Relaxed crystal structures

TlPm2I2 (R-3m), relaxed in rev-vdW-DF2:
{"group": "R-3m", "cell": {"a": 4.204, "c": 34.462}, "sites": [["Tl", "3a", 0, 0, 0], ["Pm", "6c", 0, 0, 0.3921], ["I", "6c", 0, 0, 0.2154]]}

La2TeI2 (R-3m), relaxed in rev-vdW-DF2:
{"group": "R-3m", "cell": {"a": 4.498, "c": 32.702}, "sites": [["Te", "3a", 0, 0, 0], ["La", "6c", 0, 0, 0.3879], ["I", "6c", 0, 0, 0.2168]]}

Zr2AsTe2 (R-3m), relaxed in rev-vdW-DF2:
{"group": "R-3m", "cell": {"a": 3.886, "c": 29.519}, "sites": [["As", "3a", 0, 0, 0], ["Zr", "6c", 0, 0, 0.3848], ["Te", "6c", 0, 0, 0.219]]}

Rb3I2 (R-3m), relaxed in rev-vdW-DF2:
{"group": "R-3m", "cell": {"a": 5.071, "c": 39.102}, "sites": [["Rb", "3a", 0, 0, 0], ["I", "6c", 0, 0, 0.389], ["Rb", "6c", 0, 0, 0.2204]]}

Cs3Cl2 (R-3m), relaxed in rev-vdW-DF2:
{"group": "R-3m", "cell": {"a": 4.937, "c": 38.058}, "sites": [["Cs", "3a", 0, 0, 0], ["Cl", "6c", 0, 0, 0.3859], ["Cs", "6c", 0, 0, 0.2278]]}

Cs2RbCl2 (R-3m), relaxed in rev-vdW-DF2:
{"group": "R-3m", "cell": {"a": 4.83, "c": 37.304}, "sites": [["Rb", "3a", 0, 0, 0], ["Cl", "6c", 0, 0, 0.382], ["Cs", "6c", 0, 0, 0.2292]]}

CsCl (Fm-3m), relaxed in rev-vdW-DF2:
{"group": "Fm-3m", "cell": {"a": 6.933}, "sites": [["Cs", "4a", 0, 0, 0], ["Cl", "4b", 0.5, 0.5, 0.5]]}

Rb3Cl2 (R-3m), relaxed in rev-vdW-DF2:
{"group": "R-3m", "cell": {"a": 4.658, "c": 35.783}, "sites": [["Rb", "3a", 0, 0, 0], ["Cl", "6c", 0, 0, 0.3865], ["Rb", "6c", 0, 0, 0.226]]}

Li3Al2 (R-3m), relaxed in rev-vdW-DF2:
{"group": "R-3m", "cell": {"a": 4.444, "c": 14.049}, "sites": [["Li", "3a", 0, 0, 0], ["Li", "6c", 0, 0, 0.4024], ["Al", "6c", 0, 0, 0.1987]]}

Tl2MgCl2 (R-3m), relaxed in rev-vdW-DF2:
{"group": "R-3m", "cell": {"a": 3.522, "c": 38.765}, "sites": [["Mg", "3a", 0, 0, 0], ["Cl", "6c", 0, 0, 0.37], ["Tl", "6c", 0, 0, 0.1291]]}

Rb4Cl (R-3m), relaxed in rev-vdW-DF2:
{"group": "R-3m", "cell": {"a": 4.804, "c": 48.652}, "sites": [["Cl", "3a", 0, 0, 0], ["Rb", "6c", 0, 0, 0.3719], ["Rb", "6c", 0, 0, 0.2092]]}

Rb4Te (R-3m), relaxed in rev-vdW-DF2:
{"group": "R-3m", "cell": {"a": 6.042, "c": 32.183}, "sites": [["Te", "3a", 0, 0, 0], ["Rb", "6c", 0, 0, 0.2985], ["Rb", "6c", 0, 0, 0.1175]]}
